Relaxed point defects in MgScBiSe4 (P2/m)

Each is one defect in a periodic cell, named by the atoms that it adds and removes. Nearby atoms may have rearranged, and its site needn't be the most stable one. Unless it was free, the lattice is the bulk crystal's, which may come from another functional.

Sc in place of one Se atom (Bi8Mg8Sc9Se31, charge +3), relaxed in r2SCAN+rVV10:
56
Lattice="4.6814 -7.9698 6.33 4.6814 7.9698 6.33 -4.2033 0 12.6635" pbc="T T T"
Se 3.29 -1.953 4.728
Se 3.307 1.88 4.654
Mg 4.619 -4.027 6.318
Mg 4.652 7.909 6.294
Sc 1.352 2.124 6.403
Se 2.326 0.02 7.739
Se -0.819 -1.971 7.771
Se -0.883 1.909 7.789
Se 2.379 3.988 7.814
Se 2.408 -4.107 7.858
Bi 3.577 -2.068 9.421
Bi 3.67 -6.257 9.543
Sc 0.15 -0.053 9.542
Sc 6.95 -0.061 9.48
Sc 6.99 3.96 9.473
Bi 3.689 2.036 9.564
Bi 3.862 6.316 9.795
Se 4.855 -4.025 11.142
Se 8.029 -2.076 11.078
Se 1.241 -2.03 11.075
Se 4.849 -0.056 11.13
Se -1.95 -0.037 11.127
Se 8.014 1.946 11.122
Se 1.24 1.965 11.084
Se 4.906 3.947 11.204
Mg 2.438 -3.99 12.627
Mg 2.614 -0.056 12.579
Mg 2.556 3.964 12.609
Se 0.368 -0.043 14.031
Se 0.213 -4.011 14.141
Se -2.932 1.932 14.137
Se 0.273 3.924 14.109
Se 3.867 -2.059 14.173
Se -2.947 -2.017 14.178
Se 7.111 -0.126 14.198
Se 3.884 1.947 14.151
Sc -1.684 -0.075 15.492
Bi 1.364 -6.013 15.843
Bi 1.519 -2.04 15.807
Sc 4.893 -0.06 15.821
Bi 1.65 1.964 15.764
Sc 4.913 3.974 15.752
Bi 1.495 5.935 15.779
Sc 4.864 -3.973 15.893
Se 5.959 -2.017 17.442
Se 5.937 1.941 17.43
Se 2.78 3.961 17.445
Se 2.744 -4.037 17.468
Se 2.785 -0.04 17.468
Mg 0.524 -0.062 18.94
Mg 6.931 -0.067 19.034
Mg 0.535 4.028 18.99
Se 1.734 -2.043 20.46
Se 4.815 -0.036 20.508
Se 1.742 1.968 20.479
Sc 2.843 -4.006 22.003

Sc in place of one Se atom (Bi8Mg8Sc9Se31, charge +5), loosely relaxed in r2SCAN+rVV10:
56
Lattice="4.6814 -7.9698 6.33 4.6814 7.9698 6.33 -4.2033 0 12.6635" pbc="T T T"
Se 3.279 -1.9 4.683
Se 3.255 1.913 4.731
Sc 1.421 -2.326 6.486
Se 2.346 -0.07 7.743
Se -0.83 -1.929 7.772
Se -0.791 1.95 7.774
Se 2.463 4.22 7.897
Se 2.497 -4.165 7.961
Bi 3.568 6.132 9.44
Sc 6.969 0.044 9.491
Bi 3.617 1.969 9.462
Bi 3.712 -1.977 9.599
Sc 0.161 0.044 9.572
Bi 3.749 -6.129 9.686
Se 1.254 -1.982 11.103
Se 8.023 -1.981 11.118
Se -1.945 0.008 11.133
Se 1.261 2.026 11.093
Se 8.05 2.065 11.099
Se 4.847 3.987 11.142
Se 4.864 -3.998 11.174
Se 4.848 0.059 11.173
Mg 2.62 0.042 12.616
Mg 9.327 0.04 12.613
Mg 2.546 -3.96 12.669
Mg 2.455 3.968 12.661
Se 0.402 0.014 14.037
Se 0.278 -3.94 14.133
Se 7.05 0.104 14.149
Se 0.224 3.983 14.143
Se 3.891 -1.972 14.182
Se -2.931 -1.942 14.151
Se -2.951 1.998 14.172
Se 3.877 2.063 14.213
Sc -1.626 0.049 15.457
Bi 1.51 -5.948 15.805
Sc 4.874 -3.968 15.845
Bi 1.66 -1.997 15.792
Sc 4.872 0.045 15.826
Bi 1.528 2.029 15.83
Bi 1.369 5.992 15.84
Sc 4.821 3.954 15.989
Se 2.814 -3.978 17.482
Se 5.946 -1.939 17.464
Se 2.792 0.029 17.487
Se 5.972 2.008 17.472
Se 2.728 4.033 17.5
Mg 0.532 0.048 18.949
Mg 0.614 -4.028 18.968
Mg 0.478 4.006 18.967
Mg 6.896 0.07 19.148
Se 1.749 -1.989 20.5
Se 4.8 0.039 20.535
Se 1.741 2.02 20.474
Sc 2.858 3.979 22.004
Sc 2.83 -3.987 22.11

Sc in place of one Se atom (Bi8Mg8Sc9Se31, charge -1), relaxed in r2SCAN+rVV10:
56
Lattice="4.6814 -7.9698 6.33 4.6814 7.9698 6.33 -4.2033 0 12.6635" pbc="T T T"
Sc 2.138 0.012 3.377
Se 3.353 -2.028 4.851
Se 0.118 -0.014 4.929
Se 3.36 1.994 4.904
Mg 4.445 -3.934 6.402
Mg 4.627 -0.031 6.386
Mg 4.628 4.015 6.387
Se 2.293 -4.008 7.907
Se -0.854 -2.002 7.896
Se 2.35 -0.003 7.869
Se -0.856 1.99 7.897
Se 2.35 3.986 7.87
Bi 5.548 -5.979 8.068
Sc 0.245 -0.049 9.409
Sc 0.338 -4.064 9.508
Bi 3.581 -2.15 9.541
Sc 6.94 -0.016 9.54
Bi 3.67 1.99 9.498
Sc 6.94 4.004 9.547
Bi 3.578 6.14 9.534
Sc 6.821 -3.987 9.706
Se 1.243 1.992 11.12
Se 7.961 1.995 11.102
Se 4.792 -3.992 11.244
Se 1.217 -1.978 11.162
Se 8.036 -1.964 11.176
Se -1.946 0.001 11.18
Se 4.852 0.003 11.185
Se 4.845 3.982 11.178
Mg 2.532 -7.846 12.551
Mg 2.533 -4.108 12.554
Mg 2.628 -0.064 12.688
Mg 9.126 -0.052 12.728
Mg 2.627 4.045 12.684
Sc -0.951 1.993 12.763
Se 0.227 -3.973 14.177
Se -2.941 -2.013 14.248
Se 3.821 -1.992 14.224
Se 0.246 0.013 14.179
Se 6.972 0.037 14.239
Se 3.811 1.992 14.211
Se 0.255 3.973 14.174
Sc 4.93 -3.944 15.744
Bi 1.386 -5.98 15.753
Bi 1.492 -1.977 15.843
Sc 5.016 0.072 15.841
Bi 1.502 5.964 15.847
Bi 1.545 1.992 15.97
Se 2.741 -3.99 17.507
Se 5.895 -2.004 17.488
Se 2.699 -0.026 17.548
Se 5.908 1.991 17.474
Se 2.701 4.011 17.55
Se 4.91 -0.018 20.506
Se 1.726 1.99 20.547
Se 1.74 -1.973 20.579

Sc in place of one Se atom (Bi8Mg8Sc9Se31, charge +4, atomic moments summing to 0.6 μB), relaxed in r2SCAN+rVV10:
56
Lattice="4.6814 -7.9698 6.33 4.6814 7.9698 6.33 -4.2033 0 12.6635" pbc="T T T"
Se 3.303 -1.893 4.67
Se 3.28 1.928 4.736
Sc 1.376 -2.193 6.435
Se 2.342 -0.029 7.745
Se -0.87 -1.911 7.78
Se -0.806 1.967 7.795
Se 2.4 -4.035 7.861
Se 2.433 4.153 7.872
Sc 6.957 0.04 9.497
Bi 3.608 1.994 9.462
Bi 3.588 6.11 9.453
Bi 3.672 -2.041 9.558
Sc 0.156 0.049 9.566
Bi 3.933 -6.388 9.907
Se 1.241 -1.976 11.098
Se 8.015 -1.979 11.134
Se -1.948 0.015 11.142
Se 1.252 2.022 11.098
Se 8.034 2.057 11.099
Se 4.857 3.991 11.146
Se 4.88 -4.003 11.187
Se 4.848 0.04 11.156
Mg 2.55 -3.961 12.642
Mg 2.619 0.036 12.599
Mg 9.329 0.045 12.624
Mg 2.454 3.973 12.651
Se 0.39 0.008 14.037
Se 0.284 -3.937 14.126
Se -2.925 -1.956 14.144
Se 0.217 3.988 14.146
Se 3.9 -1.964 14.177
Se 7.124 0.164 14.223
Se -2.973 1.991 14.212
Se 3.871 2.049 14.191
Sc -1.645 0.049 15.484
Bi 1.495 -5.944 15.81
Sc 4.886 -3.976 15.826
Bi 1.657 -1.986 15.792
Sc 4.892 0.053 15.83
Bi 1.527 2.027 15.822
Sc 4.873 3.959 15.916
Bi 1.367 5.998 15.851
Se 6.014 2.009 17.446
Se 2.792 -3.979 17.487
Se 5.936 -1.945 17.458
Se 2.804 0.036 17.482
Se 2.753 4.024 17.471
Mg 0.533 0.044 18.944
Mg 0.541 -4.042 19.009
Mg 0.472 4.004 18.967
Mg 6.904 0.069 19.105
Se 1.744 -1.99 20.494
Se 4.804 0.038 20.532
Se 1.743 2.02 20.475
Sc 2.86 3.983 22.01
Sc 2.817 -3.979 22.128

Sc in place of one Mg atom (Bi8Mg7Sc9Se32, charge +1), relaxed in r2SCAN+rVV10:
56
Lattice="4.6814 -7.9698 6.33 4.6814 7.9698 6.33 -4.2033 0 12.6635" pbc="T T T"
Sc 2.348 -0.002 3.181
Se 3.372 -1.997 4.79
Se 0.21 -0.002 4.836
Se 3.371 1.998 4.789
Sc 4.681 -7.967 6.333
Mg -2.095 -0.001 6.325
Mg 4.681 0.004 6.329
Se 2.384 -3.988 7.829
Se 2.373 -0.004 7.817
Se 2.382 3.989 7.828
Se -0.795 -1.997 7.853
Se -0.794 1.99 7.853
Bi 3.635 -5.969 9.516
Bi 3.627 -1.983 9.495
Sc 0.268 -0.001 9.478
Bi 3.623 1.981 9.493
Bi 3.634 5.967 9.518
Se 1.267 -1.987 11.128
Se 8.072 -1.963 11.146
Se 1.268 1.988 11.129
Se 8.071 1.965 11.15
Se 4.897 -3.98 11.157
Se -1.928 0.003 11.17
Se 4.897 0 11.157
Se 4.898 3.976 11.156
Mg 2.582 -3.975 12.66
Mg 2.582 -0.001 12.656
Mg 2.583 3.974 12.66
Se 7.087 -0.001 14.141
Se 0.263 -3.979 14.156
Se -2.911 -1.972 14.164
Se 3.895 -1.984 14.187
Se 0.268 -0.002 14.163
Se -2.91 1.963 14.165
Se 3.897 1.98 14.188
Se 0.261 3.978 14.155
Bi 1.532 -5.959 15.795
Sc -1.858 -3.987 15.827
Sc 4.918 -3.984 15.823
Bi 1.539 -1.996 15.821
Sc 4.892 0 15.845
Bi 1.536 1.992 15.818
Sc -1.859 3.987 15.828
Sc 4.919 3.984 15.822
Bi 1.531 5.959 15.796
Se 2.782 -3.992 17.492
Se 5.96 -1.994 17.462
Se 2.784 0.001 17.495
Se 5.96 1.998 17.462
Se 2.781 3.987 17.49
Mg 0.48 -3.954 18.992
Mg 0.48 3.957 18.989
Se 1.791 -2.004 20.523
Se 4.955 0.001 20.48
Se 1.79 2.001 20.525
Sc 2.81 -0.001 22.13

Bi in place of one Se atom (Bi9Mg8Sc8Se31, charge -1), loosely relaxed in r2SCAN+rVV10:
56
Lattice="4.6814 -7.9698 6.33 4.6814 7.9698 6.33 -4.2033 0 12.6635" pbc="T T T"
Se 3.417 -1.998 4.756
Se 3.418 2.007 4.754
Bi 0.35 0.001 5.134
Mg 4.643 -3.977 6.34
Mg 4.643 3.981 6.339
Se 2.342 -3.906 7.799
Se 2.34 3.908 7.799
Se -0.841 -2.001 7.904
Se 2.377 0.001 7.865
Se -0.841 1.995 7.904
Sc 0.261 -3.971 9.454
Bi 3.613 -2.028 9.485
Sc 0.225 0.002 9.517
Sc 6.977 0 9.524
Bi 3.612 2.03 9.485
Sc 0.263 3.979 9.453
Bi 3.714 -6.061 9.561
Bi 3.717 6.063 9.559
Se 1.267 -1.995 11.131
Se 8.021 -1.995 11.141
Se 1.267 2.004 11.133
Se 8.023 2.005 11.141
Se 4.898 -3.983 11.153
Se -1.911 0.002 11.19
Se 4.878 0.002 11.16
Se 4.895 3.982 11.154
Mg 2.577 -4.008 12.644
Mg 2.616 0.004 12.64
Mg 2.577 4.012 12.641
Mg 9.335 0.009 12.666
Se -2.888 -2.01 14.144
Se 0.356 0.001 14.102
Se -2.888 2.007 14.146
Se 0.282 -4.002 14.158
Se 3.904 -2.004 14.151
Se 7.065 0 14.151
Se 3.906 2 14.152
Se 0.285 4.006 14.158
Sc -1.817 0.001 15.7
Sc -1.859 -3.985 15.816
Bi 1.562 -1.998 15.809
Sc 4.948 0.002 15.784
Bi 1.563 2.002 15.808
Bi 1.519 -5.968 15.868
Bi 1.52 5.968 15.871
Se 5.937 -2.007 17.422
Se 5.938 2.011 17.425
Se 2.773 -3.978 17.499
Se 2.794 0 17.476
Se 2.779 3.977 17.503
Mg 0.473 0.003 18.97
Mg 7.036 0.002 18.997
Se 1.769 -1.988 20.516
Se 4.9 -0.002 20.536
Se 1.768 1.985 20.516
Sc 2.822 -3.979 22.147

Bi in place of one Mg atom (Bi17Mg15Sc16Se64, charge +1), relaxed in r2SCAN+rVV10:
112
Lattice="4.2033 7.9698 -12.6635 -4.2033 7.9698 12.6635 13.5661 7.9698 -0.0036" pbc="T T T"
Se 5.566 10.015 -11.093
Se 12.296 13.952 -11.132
Bi 3.151 9.986 -9.459
Sc 6.576 7.971 -9.443
Sc 13.267 15.941 -9.436
Se 4.408 7.971 -7.823
Se 7.578 9.97 -7.845
Se 4.402 11.956 -7.824
Se 11.194 11.959 -7.837
Se 14.363 13.939 -7.844
Se 11.167 15.941 -7.812
Mg 2.101 3.985 -6.331
Mg 2.106 7.97 -6.318
Mg 8.884 7.97 -6.334
Mg 8.884 11.957 -6.334
Se 3.412 5.975 -4.805
Se 6.577 7.97 -4.836
Se 3.412 9.964 -4.806
Se 10.192 9.969 -4.824
Se 6.575 11.956 -4.83
Se 13.367 11.954 -4.845
Se 3.406 13.938 -4.824
Se 10.194 13.954 -4.823
Se 13.366 15.939 -4.832
Se 10.193 17.924 -4.823
Sc 4.443 3.992 -3.162
Bi 1.059 5.984 -3.162
Bi 7.829 5.982 -3.174
Sc 4.445 7.97 -3.167
Bi 1.059 9.957 -3.162
Bi 7.829 9.958 -3.173
Bi 14.62 9.987 -3.208
Sc 4.444 11.949 -3.163
Sc 11.2 12.003 -3.211
Bi 7.836 13.943 -3.157
Sc 11.225 15.941 -3.164
Bi 7.835 17.938 -3.157
Se 12.204 10.015 -1.574
Se 2.406 15.941 -1.559
Se 2.297 3.978 -1.495
Se 5.475 5.979 -1.524
Se 2.305 7.971 -1.498
Se 9.097 7.971 -1.512
Se 5.476 9.964 -1.524
Se 2.297 11.964 -1.496
Se 9.095 11.957 -1.51
Se 5.473 13.953 -1.536
Se 12.251 13.952 -1.533
Se 9.087 15.941 -1.501
Se 12.251 17.931 -1.533
Se 9.094 19.925 -1.51
Bi -0.001 0.001 0.002
Mg 0 4.044 0
Mg 6.783 3.986 -0.002
Mg 0 7.971 0
Mg 6.789 7.97 -0.003
Mg 0.001 11.899 0
Mg 6.783 11.955 -0.002
Mg 6.777 15.94 -0.001
Se 4.472 3.986 1.506
Se 1.315 5.98 1.529
Se 4.479 7.97 1.498
Se 1.315 9.959 1.529
Se 8.093 9.958 1.532
Se 11.269 11.947 1.492
Se 4.471 11.954 1.506
Se 8.091 13.947 1.52
Se 4.468 15.939 1.508
Se 11.261 15.94 1.493
Se 8.091 17.931 1.52
Se 11.269 19.933 1.492
Se 11.158 7.97 1.555
Se 1.362 13.894 1.57
Sc 2.367 4.034 3.207
Bi 5.731 5.972 3.152
Sc 2.34 7.971 3.16
Bi 5.731 9.969 3.152
Sc 2.366 11.908 3.207
Sc 9.122 11.962 3.158
Bi -1.053 13.926 3.203
Bi 5.738 13.951 3.169
Bi 12.508 13.956 3.158
Sc 9.121 15.94 3.163
Bi 5.738 17.93 3.169
Bi 12.507 17.925 3.157
Sc 9.122 19.919 3.158
Se 3.373 5.987 4.818
Se 0.2 7.972 4.829
Se 3.372 9.957 4.819
Se 10.16 9.974 4.819
Se 0.198 11.957 4.84
Se 6.991 11.954 4.827
Se 3.374 13.943 4.818
Se 10.154 13.946 4.801
Se 6.988 15.941 4.831
Se 10.154 17.936 4.801
Mg -2.102 3.986 6.332
Mg 4.681 7.97 6.33
Mg 4.681 11.954 6.33
Mg 11.46 15.941 6.314
Se 2.399 7.969 7.807
Se -0.797 9.971 7.84
Se 2.371 11.952 7.833
Se 9.163 11.955 7.82
Se 5.988 13.94 7.84
Se 9.158 15.94 7.82
Sc 0.298 7.97 9.432
Sc 6.988 15.94 9.437
Sc 6.996 11.907 9.452
Bi 10.417 13.923 9.455
Se 1.27 9.96 11.127
Se 8 13.897 11.088

One Mg vacancy (Bi16Mg15Sc16Se64, charge -2), relaxed in r2SCAN+rVV10:
111
Lattice="4.2033 7.9698 -12.6635 -4.2033 7.9698 12.6635 13.5661 7.9698 -0.0036" pbc="T T T"
Se 5.558 10.028 -11.105
Se 12.275 13.935 -11.131
Bi 16.707 13.995 -9.598
Bi 9.923 9.961 -9.505
Sc 6.516 11.934 -9.482
Sc 13.324 11.96 -9.498
Sc 13.323 15.941 -9.461
Se 4.396 7.971 -7.872
Se 7.58 9.949 -7.855
Se 14.369 13.934 -7.859
Se 4.375 11.934 -7.842
Se 11.182 11.95 -7.837
Se 11.148 15.942 -7.809
Mg 2.111 7.971 -6.355
Mg 2.101 3.986 -6.332
Mg 8.884 7.971 -6.334
Mg 8.884 11.941 -6.334
Se 3.42 5.983 -4.805
Se 6.578 7.97 -4.827
Se 10.189 9.946 -4.812
Se 3.419 9.957 -4.805
Se 6.586 11.949 -4.831
Se 13.394 11.932 -4.825
Se 3.4 13.932 -4.809
Se 10.2 13.95 -4.82
Se 13.377 15.94 -4.841
Se 10.199 17.929 -4.821
Bi 7.846 5.981 -3.163
Sc 4.443 7.971 -3.16
Bi 7.846 9.962 -3.163
Sc 11.252 11.934 -3.185
Sc 4.444 11.961 -3.169
Bi 7.847 13.945 -3.176
Bi 14.614 13.935 -3.173
Sc 11.235 15.941 -3.181
Bi 14.613 17.946 -3.173
Sc 11.267 7.971 -3.083
Bi 1.062 13.996 -3.071
Se 12.211 10.029 -1.562
Se 2.32 4.002 -1.489
Se 5.477 5.983 -1.525
Se 2.305 7.972 -1.505
Se 9.076 7.972 -1.481
Se 5.477 9.961 -1.525
Se 2.32 11.941 -1.489
Se 9.079 11.959 -1.505
Se 5.494 13.937 -1.537
Se 12.263 13.957 -1.535
Se 2.445 15.941 -1.542
Se 9.09 15.942 -1.508
Se 12.263 17.927 -1.535
Se 9.079 19.923 -1.505
Mg -0.001 3.903 0
Mg 6.783 3.986 -0.002
Mg 0 7.972 0
Mg 6.78 7.971 0.012
Mg 6.783 11.956 -0.002
Mg 6.785 15.941 -0.015
Mg 13.564 20.013 -0.005
Se 4.486 3.989 1.502
Se 1.302 5.986 1.531
Se 4.475 7.971 1.504
Se 11.121 7.971 1.539
Se 1.302 9.955 1.53
Se 8.071 9.975 1.533
Se 4.486 11.953 1.502
Se 11.244 11.971 1.485
Se 8.089 13.95 1.521
Se 4.489 15.94 1.477
Se 11.26 15.941 1.501
Se 8.089 17.929 1.521
Se 11.244 19.91 1.484
Se 1.354 13.883 1.558
Bi 12.504 9.917 3.066
Sc 2.299 15.941 3.079
Bi -1.048 5.965 3.169
Bi 5.719 5.976 3.172
Sc 2.331 7.971 3.177
Bi -1.048 9.978 3.169
Bi 5.719 9.966 3.172
Sc 2.313 11.978 3.181
Sc 9.12 11.952 3.166
Bi 5.72 13.951 3.159
Sc 9.122 15.941 3.156
Se 3.366 5.983 4.816
Se 0.188 7.972 4.836
Se 3.366 9.962 4.816
Se 10.166 9.98 4.804
Se 0.172 11.979 4.821
Se 6.978 11.964 4.827
Se 3.377 13.965 4.808
Se 10.146 13.956 4.801
Se 6.987 15.941 4.823
Se 10.146 17.928 4.801
Mg -2.102 3.986 6.331
Mg 4.681 7.971 6.33
Mg 4.681 11.972 6.33
Mg 11.454 15.941 6.351
Se 2.417 7.97 7.805
Se 2.383 11.962 7.832
Se 9.19 11.978 7.839
Se -0.804 9.978 7.855
Se 5.985 13.963 7.851
Se 9.169 15.941 7.867
Sc 0.242 7.971 9.457
Bi 3.643 9.967 9.487
Sc 0.241 11.952 9.495
Sc 7.048 11.977 9.477
Bi -3.141 9.915 9.594
Se 1.291 9.977 11.127
Se 8.007 13.883 11.1

Mg in place of one Bi atom (Bi15Mg17Sc16Se64, charge -1), relaxed in r2SCAN+rVV10:
112
Lattice="4.2033 7.9698 -12.6635 -4.2033 7.9698 12.6635 13.5661 7.9698 -0.0036" pbc="T T T"
Mg 10.982 11.955 -12.647
Se 5.402 9.961 -11.071
Se 12.302 13.954 -11.137
Bi 3.153 6.052 -9.496
Sc 6.48 8.006 -9.494
Mg 3.153 9.961 -9.496
Bi 9.926 9.962 -9.507
Sc 6.481 11.918 -9.494
Bi 9.935 13.946 -9.497
Sc 13.39 15.976 -9.499
Se 4.325 8.092 -7.919
Se 4.325 11.831 -7.92
Se 14.356 13.949 -7.861
Se 7.575 9.962 -7.85
Se 11.193 11.957 -7.833
Se 11.198 15.944 -7.837
Mg 15.675 15.98 -6.386
Mg 15.677 19.881 -6.383
Mg 8.882 11.957 -6.344
Se 3.412 5.98 -4.808
Se 6.579 7.97 -4.832
Se 3.416 9.961 -4.787
Se 10.193 9.96 -4.81
Se 6.579 11.953 -4.832
Se 13.366 11.957 -4.837
Se 3.412 13.94 -4.808
Se 10.194 13.949 -4.809
Se 13.366 15.944 -4.831
Se 10.195 17.93 -4.805
Sc 4.439 3.984 -3.168
Bi 1.051 5.977 -3.164
Bi 7.834 5.978 -3.165
Sc 4.44 7.965 -3.165
Bi 7.834 9.961 -3.166
Sc 4.439 11.958 -3.164
Sc 11.229 11.958 -3.167
Bi 1.051 13.946 -3.163
Bi 7.835 13.946 -3.166
Sc 11.23 15.94 -3.163
Bi 7.834 17.931 -3.166
Bi 14.613 17.932 -3.165
Sc 11.231 19.923 -3.163
Se 2.303 3.98 -1.5
Se 5.474 5.974 -1.522
Se 2.302 7.966 -1.495
Se 9.09 7.971 -1.499
Se 5.475 9.963 -1.522
Se 12.252 9.962 -1.545
Se 2.302 11.958 -1.493
Se 9.089 11.953 -1.499
Se 12.257 13.943 -1.524
Se 5.474 13.951 -1.523
Se 2.304 15.943 -1.501
Se 9.083 15.939 -1.502
Se 12.257 17.932 -1.522
Se 9.083 19.924 -1.503
Mg -0.006 7.961 0.02
Mg 6.786 7.966 0.012
Mg -0.007 11.963 0.02
Mg 6.786 11.957 0.013
Mg 6.778 15.937 0.016
Mg -0.007 0.045 0.056
Mg -0.008 3.944 0.055
Se 4.47 3.979 1.506
Se 1.312 5.973 1.53
Se 4.476 7.965 1.503
Se 1.312 9.96 1.528
Se 8.093 9.96 1.52
Se 4.475 11.957 1.504
Se 1.312 13.948 1.529
Se 8.098 13.936 1.527
Se 4.471 15.944 1.507
Se 11.262 15.933 1.508
Se 8.085 17.93 1.524
Se 11.261 19.927 1.507
Se 11.343 8.092 1.589
Se 11.344 11.831 1.59
Bi -1.051 5.902 3.169
Sc 2.332 7.961 3.179
Bi -1.051 9.961 3.168
Bi 5.742 9.962 3.177
Sc 9.188 11.917 3.165
Sc 2.332 11.963 3.179
Bi 5.733 13.946 3.166
Sc 9.133 15.929 3.154
Sc 9.132 19.932 3.155
Se 10.267 9.962 4.741
Se 3.366 5.969 4.806
Se 0.204 7.966 4.826
Se 3.38 9.962 4.809
Se 6.995 11.949 4.827
Se 0.202 11.959 4.824
Se 10.153 13.945 4.804
Se 3.367 13.957 4.806
Se 6.989 15.936 4.829
Se 10.153 17.932 4.805
Mg -2.094 7.96 6.317
Mg 4.687 7.968 6.317
Mg -2.095 11.962 6.317
Mg 4.687 11.956 6.316
Mg 4.68 15.936 6.32
Se 2.382 7.969 7.834
Se 2.383 11.954 7.835
Se 9.162 11.95 7.833
Se 9.164 15.935 7.827
Se -0.791 9.961 7.854
Se 5.991 13.942 7.855
Sc 0.235 7.97 9.496
Bi -3.148 9.962 9.498
Sc 7.026 15.935 9.497
Se 1.271 9.963 11.137
Se 8.054 13.953 11.14
